Relaxed structures: R-3m SrCN2(01-12) on I-42d AgInTe2(001)

6 cells of SrCN2(01-12) on 3 of AgInTe2(001), with [20-2-1] along [100]; the film is strained by +1.0% and −4.5% in the plane and +3.8% along its normal. The learned potential PET-MAD placed the film on the substrate, for up to three pairs of terminations. DFT then relaxed up to 6 Å on each side of the interface, with the rest of the substrate held and the rest of the film rigid, and the same atoms of each slab alone.

The interface (21 Ag, 36 C, 21 In, 72 N, 36 Sr and 42 Te atoms), relaxed in r2SCAN+rVV10:
228
Lattice="6.4964 0 0 0 19.4892 0 0 0 56" pbc="T T F"
Te 4.595 5.431 6.925
Te 4.595 11.927 6.925
Te 4.595 18.424 6.925
Ag 4.149 3.596 8.788
Ag 4.149 10.092 8.788
Ag 4.149 16.589 8.788
In 5.988 6.089 9.086
In 5.988 12.585 9.086
In 5.988 19.082 9.086
Te 1.646 4.731 10.229
Te 1.646 11.228 10.229
Te 1.646 17.724 10.229
Te 4.761 1.645 10.547
Te 4.761 8.142 10.547
Te 4.761 14.638 10.547
In 0.046 3.262 12.017
Ag 3.062 6.338 11.986
In 0.046 9.759 12.017
Ag 3.062 12.835 11.986
In 0.046 16.255 12.017
Ag 3.062 19.331 11.986
Te 1.624 1.596 13.582
Te 4.872 4.9 13.582
Te 1.624 8.093 13.582
Te 4.872 11.396 13.582
Te 1.624 14.589 13.582
Te 4.872 17.893 13.582
Ag 0 0 15.168
In 3.248 3.248 15.168
Ag 0 6.496 15.168
In 3.248 9.745 15.168
Ag 0 12.993 15.168
In 3.248 16.241 15.168
Te 4.9 1.624 16.755
Te 1.596 4.872 16.755
Te 4.9 8.12 16.755
Te 1.596 11.369 16.755
Te 4.9 14.617 16.755
Te 1.596 17.865 16.755
In 3.248 0 18.341
Ag 0 3.248 18.341
In 3.248 6.496 18.341
Ag 0 9.745 18.341
In 3.248 12.993 18.341
Ag 0 16.241 18.341
Te 1.624 1.652 19.927
Te 4.872 4.845 19.927
Te 1.624 8.148 19.927
Te 4.872 11.341 19.927
Te 1.624 14.645 19.927
Te 4.872 17.837 19.927
In 0 0 21.514
Ag 3.248 3.248 21.514
In 0 6.496 21.514
Ag 3.248 9.745 21.514
In 0 12.993 21.514
Ag 3.248 16.241 21.514
Te 4.845 1.624 23.1
Te 1.652 4.872 23.1
Te 4.845 8.12 23.1
Te 1.652 11.369 23.1
Te 4.845 14.617 23.1
Te 1.652 17.865 23.1
Ag 3.231 0.039 24.75
In 0.028 3.204 24.661
Ag 3.137 6.624 24.715
In 6.492 9.712 24.688
Ag 3.182 13.066 24.692
In 0 16.216 24.672
Te 4.915 4.949 26.165
Te 4.859 11.444 26.227
Te 4.996 17.936 26.277
Te 1.576 1.613 26.368
Te 1.493 8.066 26.411
Te 1.616 14.647 26.363
In 2.758 10.243 27.636
In 2.925 3.672 27.702
Ag 0.44 12.5 27.707
In 2.71 16.911 27.664
Ag 0.404 5.666 27.851
Ag 0.505 18.822 27.904
Te 2.51 18.663 29.728
Te 2.168 5.16 29.778
Te 1.62 11.294 29.789
N 2.866 0.485 32.149
N 0.799 6.937 32.136
N 5.005 3.631 32.16
N 5.096 13.488 32.203
N 0.652 16.697 32.371
Sr 2.615 2.977 32.64
C 5.846 2.904 32.662
Sr 4.928 6.095 32.669
C 1.613 6.227 32.708
Sr 0.573 9.406 32.698
N 2.95 10.207 32.673
C 5.925 12.72 32.663
Sr 4.805 15.915 32.712
Sr 0.487 19.16 32.698
C 3.693 19.234 32.679
Sr 2.748 12.676 32.762
C 1.514 15.94 32.781
C 3.816 9.384 32.901
N 0.267 11.938 33.135
N 0.207 2.17 33.173
N 2.441 5.485 33.246
N 4.694 8.554 33.159
N 2.393 15.178 33.201
N 4.513 18.479 33.191
N 2.886 2.769 35.19
N 5.091 6.01 35.227
N 0.709 19.039 35.231
N 0.709 9.275 35.271
N 2.885 12.58 35.324
N 5.015 15.795 35.253
Sr 0.431 2.074 35.788
C 3.68 2.059 35.804
Sr 2.639 5.304 35.812
C 5.887 5.295 35.831
Sr 4.769 8.545 35.789
C 1.516 8.55 35.847
Sr 0.432 11.807 35.783
Sr 2.562 15.081 35.812
C 5.814 15.066 35.84
C 1.509 18.325 35.833
Sr 4.761 18.314 35.819
C 3.684 11.825 35.872
N 4.476 1.35 36.419
N 0.189 4.579 36.432
N 2.326 7.823 36.421
N 4.487 11.07 36.417
N 0.117 14.34 36.425
N 2.309 17.612 36.433
N 0.741 1.791 38.347
N 2.907 5.039 38.347
N 5.072 8.288 38.347
N 0.741 11.536 38.347
N 2.907 14.784 38.347
N 5.072 18.032 38.347
C 1.575 1.184 39.011
Sr 4.822 1.182 39.009
Sr 0.491 4.431 39.009
C 3.741 4.432 39.011
Sr 2.656 7.679 39.009
C 5.906 7.68 39.011
C 1.575 10.928 39.011
Sr 4.822 10.927 39.009
Sr 0.491 14.175 39.009
C 3.741 14.177 39.011
Sr 2.656 17.423 39.009
C 5.906 17.425 39.011
N 2.408 0.573 39.673
N 4.574 3.821 39.673
N 0.243 7.07 39.673
N 2.408 10.318 39.673
N 4.574 13.566 39.673
N 0.243 16.814 39.673
N 5.05 0.996 41.584
N 0.719 4.244 41.584
N 2.885 7.492 41.584
N 5.05 10.74 41.584
N 0.719 13.989 41.584
N 2.885 17.237 41.584
Sr 2.634 0.387 42.245
C 5.884 0.388 42.247
C 1.553 3.637 42.247
Sr 4.8 3.635 42.245
Sr 0.469 6.883 42.245
C 3.719 6.885 42.247
Sr 2.634 10.132 42.245
C 5.884 10.133 42.247
C 1.553 13.381 42.247
Sr 4.8 13.38 42.245
Sr 0.469 16.628 42.245
C 3.719 16.629 42.247
N 2.386 3.026 42.91
N 4.552 6.274 42.91
N 0.221 9.522 42.91
N 2.386 12.771 42.91
N 4.552 16.019 42.91
N 0.221 19.267 42.91
N 2.965 0.224 44.837
N 5.13 3.472 44.837
N 0.799 6.721 44.837
N 2.965 9.969 44.837
N 5.13 13.217 44.837
N 0.799 16.465 44.837
C 5.93 2.754 45.429
C 1.599 6.002 45.429
C 3.765 9.25 45.429
C 5.93 12.499 45.429
C 1.599 15.747 45.429
C 3.765 18.995 45.429
Sr 2.687 2.748 45.481
Sr 4.853 5.997 45.481
Sr 0.522 9.245 45.481
Sr 2.687 12.493 45.481
Sr 4.853 15.741 45.481
Sr 0.522 18.989 45.481
N 0.231 2.032 46.018
N 2.397 5.28 46.018
N 4.562 8.529 46.018
N 0.231 11.777 46.018
N 2.397 15.025 46.018
N 4.562 18.273 46.018
N 2.886 2.612 48.108
N 5.051 5.86 48.108
N 0.721 9.108 48.108
N 2.886 12.356 48.108
N 5.051 15.605 48.108
N 0.721 18.853 48.108
Sr 0.43 1.891 48.564
C 3.735 1.854 48.599
Sr 2.596 5.14 48.564
C 5.9 5.102 48.599
C 1.569 8.35 48.599
Sr 4.761 8.388 48.564
Sr 0.43 11.636 48.564
C 3.735 11.598 48.599
C 5.9 14.846 48.599
Sr 2.596 14.884 48.564
C 1.569 18.095 48.599
Sr 4.761 18.132 48.564
N 4.573 1.104 49.065
N 0.242 4.352 49.065
N 2.407 7.6 49.065
N 4.573 10.848 49.065
N 0.242 14.097 49.065
N 2.407 17.345 49.065

The strained slab of R-3m SrCN2(01-12) alone (36 C, 72 N and 36 Sr atoms), relaxed in r2SCAN+rVV10:
144
Lattice="6.4964 0 0 0 19.4892 0 0 0 30.24" pbc="T T F"
N 2.892 0.455 6.699
N 5.058 3.703 6.699
N 0.727 6.951 6.699
N 2.892 10.2 6.699
N 5.058 13.448 6.699
N 0.727 16.696 6.699
Sr 2.7 2.913 7.193
C 5.893 2.95 7.171
C 1.562 6.198 7.171
Sr 4.865 6.161 7.193
Sr 0.534 9.409 7.193
C 3.728 9.446 7.171
Sr 2.7 12.657 7.193
C 5.893 12.694 7.171
C 1.562 15.943 7.171
Sr 4.865 15.906 7.193
Sr 0.534 19.154 7.193
C 3.728 19.191 7.171
N 0.245 2.184 7.652
N 2.411 5.433 7.652
N 4.576 8.681 7.652
N 0.245 11.929 7.652
N 2.411 15.177 7.652
N 4.576 18.425 7.652
N 2.879 2.793 9.735
N 5.045 6.041 9.735
N 0.714 9.29 9.735
N 2.879 12.538 9.735
N 5.045 15.786 9.735
N 0.714 19.034 9.735
Sr 0.422 2.072 10.272
C 3.677 2.067 10.325
Sr 2.587 5.32 10.272
C 5.842 5.315 10.325
C 1.512 8.563 10.325
Sr 4.753 8.569 10.272
Sr 0.422 11.817 10.272
C 3.677 11.811 10.325
Sr 2.587 15.065 10.272
C 5.842 15.059 10.325
C 1.512 18.308 10.325
Sr 4.753 18.313 10.272
N 4.477 1.341 10.911
N 0.146 4.589 10.911
N 2.312 7.837 10.911
N 4.477 11.085 10.911
N 0.146 14.334 10.911
N 2.312 17.582 10.911
N 0.726 1.794 12.833
N 2.892 5.042 12.833
N 5.057 8.29 12.833
N 0.726 11.538 12.833
N 2.892 14.787 12.833
N 5.057 18.035 12.833
C 1.56 1.186 13.497
Sr 4.807 1.185 13.495
Sr 0.476 4.433 13.495
C 3.726 4.434 13.497
Sr 2.641 7.681 13.495
C 5.891 7.683 13.497
C 1.56 10.931 13.497
Sr 4.807 10.93 13.495
Sr 0.476 14.178 13.495
C 3.726 14.179 13.497
Sr 2.641 17.426 13.495
C 5.891 17.427 13.497
N 2.393 0.576 14.159
N 4.559 3.824 14.159
N 0.228 7.072 14.159
N 2.393 10.32 14.159
N 4.559 13.569 14.159
N 0.228 16.817 14.159
N 5.035 0.998 16.07
N 0.704 4.246 16.07
N 2.869 7.495 16.07
N 5.035 10.743 16.07
N 0.704 13.991 16.07
N 2.869 17.239 16.07
Sr 2.619 0.389 16.731
C 5.869 0.391 16.733
C 1.538 3.639 16.733
Sr 4.785 3.638 16.731
Sr 0.454 6.886 16.731
C 3.704 6.887 16.733
Sr 2.619 10.134 16.731
C 5.869 10.136 16.733
C 1.538 13.384 16.733
Sr 4.785 13.382 16.731
Sr 0.454 16.63 16.731
C 3.704 16.632 16.733
N 2.371 3.029 17.396
N 4.537 6.277 17.396
N 0.206 9.525 17.396
N 2.371 12.773 17.396
N 4.537 16.021 17.396
N 0.206 19.269 17.396
N 2.95 0.227 19.323
N 5.115 3.475 19.323
N 0.784 6.723 19.323
N 2.95 9.971 19.323
N 5.115 13.22 19.323
N 0.784 16.468 19.323
C 5.915 2.757 19.915
C 1.584 6.005 19.915
C 3.75 9.253 19.915
C 5.915 12.501 19.915
C 1.584 15.749 19.915
C 3.75 18.997 19.915
Sr 2.672 2.751 19.967
Sr 4.838 5.999 19.967
Sr 0.507 9.247 19.967
Sr 2.672 12.496 19.967
Sr 4.838 15.744 19.967
Sr 0.507 18.992 19.967
N 0.216 2.035 20.504
N 2.381 5.283 20.504
N 4.547 8.531 20.504
N 0.216 11.779 20.504
N 2.381 15.028 20.504
N 4.547 18.276 20.504
N 2.871 2.614 22.594
N 5.036 5.862 22.594
N 0.705 9.111 22.594
N 2.871 12.359 22.594
N 5.036 15.607 22.594
N 0.705 18.855 22.594
Sr 0.415 1.894 23.049
Sr 2.58 5.142 23.049
Sr 4.746 8.39 23.049
Sr 0.415 11.639 23.049
Sr 2.58 14.887 23.049
Sr 4.746 18.135 23.049
C 3.72 1.856 23.084
C 5.885 5.104 23.084
C 1.554 8.352 23.084
C 3.72 11.601 23.084
C 5.885 14.849 23.084
C 1.554 18.097 23.084
N 4.558 1.106 23.551
N 0.227 4.355 23.551
N 2.392 7.603 23.551
N 4.558 10.851 23.551
N 0.227 14.099 23.551
N 2.392 17.347 23.551
